Relaxed structures: Al0.0625Ga0.9375P/Al0.875Ga0.125P on GaP(001)

Each layer is strained to the substrate's lattice, and an alloy is one quasirandom cell.

A superlattice of the two layers (Al23Ga25P48), relaxed in r2SCAN:
96
Lattice="7.6863 0 0 0 7.6863 0 0 0 32.7704" pbc="T T T"
Al 0 0 0.67
Ga 3.843 0 0.675
Ga 0 3.843 0.674
Ga 3.843 3.843 0.674
P 1.92 0 2.035
P 5.766 0 2.035
P 1.922 3.843 2.036
P 5.764 3.843 2.036
Ga 1.923 1.922 3.397
Ga 5.763 1.922 3.396
Ga 1.923 5.765 3.397
Ga 5.763 5.765 3.396
P 0 1.922 4.755
P 3.843 1.923 4.757
P 0 5.765 4.755
P 3.843 5.764 4.757
Ga 0 0 6.115
Ga 3.843 0 6.115
Ga 0 3.843 6.115
Ga 3.843 3.843 6.115
P 1.922 0 7.475
P 5.765 0 7.475
P 1.923 3.843 7.474
P 5.764 3.843 7.474
Ga 1.922 1.923 8.834
Ga 5.764 1.923 8.834
Ga 1.922 5.763 8.834
Ga 5.764 5.763 8.834
P 0 1.921 10.196
P 3.843 1.922 10.195
P 0 5.765 10.196
P 3.843 5.765 10.195
Al 0 0 11.558
Ga 3.843 0 11.557
Ga 0 3.843 11.555
Ga 3.843 3.843 11.556
P 1.923 0 12.919
P 5.763 0 12.919
P 1.922 3.843 12.916
P 5.764 3.843 12.916
Ga 1.924 1.924 14.279
Ga 5.762 1.924 14.279
Ga 1.924 5.762 14.279
Ga 5.762 5.762 14.279
P 0 1.922 15.643
P 3.843 1.922 15.646
P 0 5.764 15.643
P 3.843 5.765 15.646
Al 0 0 17.007
Al 3.843 0 17.012
Al 0 3.843 17.007
Ga 3.843 3.843 17.009
P 1.921 0 18.378
P 5.765 0 18.378
P 1.92 3.843 18.379
P 5.766 3.843 18.378
Al 1.923 1.922 19.749
Al 5.764 1.922 19.747
Al 1.923 5.764 19.747
Al 5.764 5.764 19.747
P 3.844 1.922 21.12
P 7.685 1.922 21.119
P 0 5.764 21.117
P 3.843 5.765 21.118
Al 0 3.845 22.49
Al 3.843 3.844 22.49
Al 0 7.685 22.49
Al 3.843 7.685 22.49
P 1.923 0 23.861
P 5.764 0.001 23.86
P 1.922 3.843 23.859
P 5.765 3.842 23.86
Al 1.921 1.923 25.231
Al 5.765 1.923 25.232
Al 1.921 5.763 25.228
Ga 5.763 5.764 25.231
P 0 1.921 26.6
P 3.843 1.92 26.599
P 0.001 5.765 26.6
P 3.841 5.767 26.6
Al 3.845 0.001 27.972
Al 7.685 0 27.97
Ga 3.844 3.844 27.967
Al 7.685 3.843 27.968
P 5.765 0 29.342
P 1.922 3.844 29.338
P 5.764 3.843 29.34
P 1.922 7.685 29.34
Al 1.923 1.923 30.708
Al 5.763 1.923 30.71
Al 1.923 5.763 30.71
Al 5.763 5.763 30.71
P 0 1.923 32.074
P 3.843 1.922 32.077
P 0 5.763 32.075
P 3.843 5.764 32.078
